Relaxed structures: Im-3m Fe(100) on P4/nmm NdOCl(001)

2 cells of Fe(100) on 1 of NdOCl(001), with [011] along [100]; the film is strained by −0.2% and −0.2% in the plane and +0.2% along its normal. The learned potential PET-MAD placed the film on the substrate, for up to three pairs of terminations. DFT then relaxed up to 6 Å on each side of the interface, with the rest of the substrate held and the rest of the film rigid, and the same atoms of each slab alone.

The interface (6 Cl, 18 Fe, 6 Nd and 6 O atoms), relaxed in r2SCAN+rVV10:
36
Lattice="4.0312 0 0 0 4.0312 0 0 0 46.08" pbc="T T F"
Cl 2.015 0.002 6.835
Nd 0.002 2.016 8.273
O 0.005 0.001 9.518
O 2.02 2.016 9.516
Nd 2.018 0.002 10.755
Cl 0 2.016 12.148
Cl 2.016 0 13.88
Nd 0 2.016 15.21
O 0 0 16.396
O 2.016 2.016 16.396
Nd 2.016 0 17.582
Cl 0 2.016 18.913
Cl 2.016 0 20.645
Nd 4.028 2.019 21.97
O 4.028 0.004 23.151
O 2.012 2.019 23.151
Nd 2.012 0.004 24.327
Cl 4.026 2.021 25.653
Fe 2.973 0.98 27.858
Fe 1.041 3.079 27.859
Fe 0.995 1.026 29.281
Fe 3.014 3.038 29.28
Fe 3.012 1.027 30.708
Fe 0.994 3.04 30.708
Fe 0.993 1.027 32.155
Fe 3.011 3.041 32.155
Fe 3.01 1.027 33.582
Fe 0.994 3.042 33.582
Fe 0.994 1.027 35.012
Fe 3.01 3.042 35.012
Fe 3.01 1.027 36.442
Fe 0.994 3.042 36.442
Fe 0.994 1.027 37.872
Fe 3.01 3.042 37.872
Fe 3.01 1.027 39.302
Fe 0.994 3.042 39.302

The slab of P4/nmm NdOCl(001) alone (6 Cl, 6 Nd and 6 O atoms), relaxed in r2SCAN+rVV10:
18
Lattice="4.0312 0 0 0 4.0312 0 0 0 33.6" pbc="T T F"
Cl 2.015 0.002 7.242
Nd 0.002 2.016 8.679
O 0.005 0.001 9.925
O 2.02 2.016 9.922
Nd 2.018 0.002 11.162
Cl 0 2.016 12.554
Cl 2.016 0 14.286
Nd 0 2.016 15.617
O 0 0 16.803
O 2.016 2.016 16.803
Nd 2.016 0 17.989
Cl 0 2.016 19.319
Cl 2.016 0 21.051
Nd 0.001 2.015 22.39
O 2.016 2.015 23.575
O 0.001 4.031 23.575
Nd 2.016 4.031 24.76
Cl 0.001 2.015 26.18

The strained slab of Im-3m Fe(100) alone (18 Fe atoms), relaxed in r2SCAN+rVV10:
18
Lattice="4.0312 0 0 0 4.0312 0 0 0 25.6" pbc="T T F"
Fe 2.987 1.057 7.103
Fe 0.971 3.073 7.103
Fe 0.971 1.058 8.476
Fe 2.986 3.073 8.476
Fe 2.986 1.058 9.924
Fe 0.971 3.073 9.924
Fe 0.971 1.058 11.371
Fe 2.986 3.073 11.371
Fe 2.986 1.058 12.8
Fe 0.971 3.073 12.8
Fe 0.971 1.058 14.23
Fe 2.986 3.073 14.23
Fe 2.986 1.058 15.66
Fe 0.971 3.073 15.66
Fe 0.971 1.058 17.09
Fe 2.986 3.073 17.09
Fe 2.986 1.058 18.52
Fe 0.971 3.073 18.52
